Relaxed crystal structures

Li3CuF6 (R-3), relaxed in r2SCAN:
{"group": "R-3", "cell": {"a": 8.354, "c": 9.907}, "sites": [["Li", "18f", 0.0422, 0.2667, 0.2094], ["Cu", "3a", 0, 0, 0], ["Cu", "3b", 0, 0, 0.5], ["F", "18f", 0.0204, 0.1863, 0.8826], ["F", "18f", 0.0234, 0.2, 0.397]]}

K2AgCuF6 (P21/m), relaxed in r2SCAN:
{"group": "P2_1/m", "cell": {"a": 5.903, "b": 8.362, "c": 5.91, "beta": 90}, "sites": [["K", "2e", 0.4909, 0.25, 0.0019], ["K", "2e", 0.9931, 0.25, 0.5017], ["Cu", "2a", 0, 0, 0], ["Ag", "2d", 0.5, 0, 0.5], ["F", "2e", 0.0002, 0.25, 0.9835], ["F", "2e", 0.5027, 0.25, 0.5214], ["F", "4f", 0.1953, 0.0097, 0.2558], ["F", "4f", 0.7438, 0.0077, 0.195]]}

K2AgCuF6 (C2/m), relaxed in r2SCAN:
{"group": "C2/m", "cell": {"a": 10.217, "b": 5.882, "c": 5.94, "beta": 125.45}, "sites": [["K", "4i", 0.2493, 0, 0.7483], ["Ag", "2a", 0, 0, 0], ["Cu", "2d", 0, 0.5, 0.5], ["F", "4i", 0.2706, 0, 0.2313], ["F", "8j", 0.02, 0.2692, 0.2919]]}
